Relaxed structures: Fm-3m PbSe(100) on P63/mmc YCuO2(11-22)

4 cells of PbSe(100) on 1 of YCuO2(11-22), with [001] along [1-100]; the film is strained by −0.8% and −3.3% in the plane and +0.7% along its normal. The learned potential PET-MAD placed the film on the substrate, for up to three pairs of terminations. DFT then relaxed up to 6 Å on each side of the interface, with the rest of the substrate held and the rest of the film rigid, and the same atoms of each slab alone.

The interface (22 Cu, 44 O, 32 Pb, 32 Se and 22 Y atoms), relaxed in r2SCAN+rVV10:
152
Lattice="6.0948 0 0 0 11.8803 0 0 0 56" pbc="T T F"
O 0.979 6.693 7.031
Cu 1.133 8.359 7.613
O 1.173 10.129 8.004
Y 5.937 5.588 8.262
Y 3.039 11.124 8.342
O 4.909 0.304 8.645
O 3.962 6.238 8.615
Cu 3.879 7.962 9.055
Cu 4.952 2.003 9.191
O 5.035 3.776 9.547
O 4.029 9.686 9.573
Y 6.091 10.678 9.778
Y 3.103 4.872 10.008
O 1.004 5.669 10.169
O 2.049 11.663 10.192
Cu 2.096 1.5 10.742
Cu 1.038 7.432 10.678
O 2.066 3.236 11.233
O 1.016 9.149 11.256
Y 0.016 4.115 11.537
Y 3.045 10.121 11.591
O 4.107 5.165 11.903
O 5.08 11.089 11.868
Cu 5.071 0.938 12.396
Cu 4.087 6.889 12.435
O 5.079 2.67 12.938
O 4.063 8.61 12.938
Y 3.047 3.648 13.242
Y 0 9.588 13.242
O 1.016 4.626 13.545
O 2.032 10.566 13.545
Cu 2.032 0.417 14.082
Cu 1.016 6.357 14.082
O 2.032 2.148 14.619
O 1.016 8.089 14.619
Y 0 3.127 14.922
Y 3.047 9.067 14.922
O 4.063 4.105 15.226
O 5.079 10.045 15.226
Cu 4.063 5.836 15.763
Cu 5.079 11.776 15.763
O 5.079 1.627 16.299
O 4.063 7.568 16.299
Y 3.047 2.606 16.603
Y 0 8.546 16.603
O 1.016 3.584 16.906
O 2.032 9.524 16.906
Cu 1.016 5.315 17.443
Cu 2.032 11.255 17.443
O 2.032 1.106 17.98
O 1.016 7.046 17.98
Y 0 2.085 18.283
Y 3.047 8.025 18.283
O 4.063 3.063 18.587
O 5.079 9.003 18.587
Cu 4.063 4.794 19.124
Cu 5.079 10.734 19.124
O 5.079 0.585 19.66
O 4.063 6.525 19.66
Y 3.047 1.563 19.964
Y 0 7.503 19.964
O 1.018 2.562 20.255
O 2.031 8.493 20.266
Cu 1.012 4.28 20.824
Cu 2.036 10.22 20.805
O 2.035 0.059 21.34
O 1.005 6.008 21.354
Y 0.007 1.057 21.611
Y 3.044 6.982 21.624
O 4.066 2.018 21.933
O 5.075 7.973 21.952
Cu 4.048 3.748 22.447
Cu 5.056 9.669 22.583
O 4.047 5.465 23.024
O 5.102 11.419 23.02
Y 3.057 0.534 23.405
Y 6.089 6.449 23.386
O 1.043 1.579 23.555
O 2.025 7.486 23.596
Cu 1.067 3.32 24.05
Cu 2.069 9.231 24.123
O 1.093 4.99 24.721
O 1.904 10.923 24.723
Y 6.076 0.203 24.905
Y 3.046 6.012 24.911
O 4.198 1.26 25.098
O 4.883 7.223 25.078
Cu 4.607 9.108 25.087
Se 5.008 10.343 27.03
Pb 0.952 4.378 27.246
Se 4.061 4.45 27.225
Pb 1.979 10.337 27.225
Pb 3.962 1.584 27.279
Se 1.969 7.49 27.322
Se 0.968 1.543 27.359
Pb 5.026 7.404 27.503
Se 1.326 4.444 30.43
Se 1.486 10.377 30.433
Pb 1.303 1.47 30.469
Pb 4.362 4.428 30.496
Pb 1.557 7.409 30.481
Se 4.415 1.473 30.592
Se 4.536 7.419 30.586
Pb 4.519 10.405 30.585
Se 1.418 1.467 33.557
Pb 4.465 1.467 33.557
Pb 1.418 4.437 33.557
Se 4.465 4.437 33.557
Se 1.418 7.407 33.557
Pb 4.465 7.407 33.557
Pb 1.418 10.377 33.557
Se 4.465 10.377 33.557
Pb 1.418 1.467 36.652
Se 4.465 1.467 36.652
Se 1.418 4.437 36.652
Pb 4.465 4.437 36.652
Pb 1.418 7.407 36.652
Se 4.465 7.407 36.652
Se 1.418 10.377 36.652
Pb 4.465 10.377 36.652
Se 1.418 1.467 39.747
Pb 4.465 1.467 39.747
Pb 1.418 4.437 39.747
Se 4.465 4.437 39.747
Se 1.418 7.407 39.747
Pb 4.465 7.407 39.747
Pb 1.418 10.377 39.747
Se 4.465 10.377 39.747
Pb 1.418 1.467 42.842
Se 4.465 1.467 42.842
Se 1.418 4.437 42.842
Pb 4.465 4.437 42.842
Pb 1.418 7.407 42.842
Se 4.465 7.407 42.842
Se 1.418 10.377 42.842
Pb 4.465 10.377 42.842
Se 1.425 1.463 46.037
Pb 4.47 1.465 46.045
Pb 1.423 4.435 46.045
Se 4.472 4.433 46.037
Se 1.425 7.403 46.037
Pb 4.47 7.405 46.045
Pb 1.423 10.375 46.045
Se 4.472 10.373 46.037
Pb 1.414 1.462 48.949
Pb 4.461 4.432 48.949
Pb 1.414 7.402 48.949
Pb 4.461 10.372 48.949
Se 4.473 1.461 48.965
Se 1.425 4.431 48.965
Se 4.473 7.402 48.965
Se 1.425 10.372 48.965

The strained slab of Fm-3m PbSe(100) alone (32 Pb and 32 Se atoms), relaxed in r2SCAN+rVV10:
64
Lattice="6.0948 0 0 0 11.8803 0 0 0 34.56" pbc="T T F"
Se 1.417 1.448 6.508
Se 4.464 4.421 6.508
Se 1.416 7.388 6.508
Se 4.467 10.36 6.508
Pb 4.459 1.448 6.558
Pb 1.412 4.421 6.558
Pb 4.459 7.389 6.559
Pb 1.414 10.361 6.559
Pb 1.415 1.453 9.459
Se 4.464 1.453 9.48
Se 1.417 4.424 9.48
Pb 4.463 4.423 9.46
Pb 1.415 7.394 9.459
Se 4.464 7.393 9.48
Se 1.415 10.363 9.48
Pb 4.461 10.362 9.459
Se 1.414 1.457 12.639
Pb 4.462 1.457 12.639
Pb 1.414 4.427 12.639
Se 4.462 4.427 12.639
Se 1.414 7.397 12.639
Pb 4.462 7.397 12.639
Pb 1.414 10.367 12.639
Se 4.462 10.367 12.639
Pb 1.414 1.457 15.734
Se 4.462 1.457 15.734
Se 1.414 4.427 15.734
Pb 4.462 4.427 15.734
Pb 1.414 7.397 15.734
Se 4.462 7.397 15.734
Se 1.414 10.367 15.734
Pb 4.462 10.367 15.734
Se 1.414 1.457 18.829
Pb 4.462 1.457 18.829
Pb 1.414 4.427 18.829
Se 4.462 4.427 18.829
Se 1.414 7.397 18.829
Pb 4.462 7.397 18.829
Pb 1.414 10.367 18.829
Se 4.462 10.367 18.829
Pb 1.414 1.457 21.924
Se 4.462 1.457 21.924
Se 1.414 4.427 21.924
Pb 4.462 4.427 21.924
Pb 1.414 7.397 21.924
Se 4.462 7.397 21.924
Se 1.414 10.367 21.924
Pb 4.462 10.367 21.924
Se 1.421 1.452 25.119
Pb 4.467 1.454 25.127
Pb 1.419 4.424 25.127
Se 4.469 4.422 25.119
Se 1.421 7.392 25.119
Pb 4.467 7.394 25.127
Pb 1.419 10.364 25.127
Se 4.469 10.363 25.119
Pb 1.411 1.452 28.032
Se 4.47 1.451 28.047
Se 1.422 4.421 28.047
Pb 4.458 4.421 28.032
Pb 1.411 7.392 28.032
Se 4.47 7.391 28.047
Se 1.422 10.361 28.047
Pb 4.458 10.362 28.032
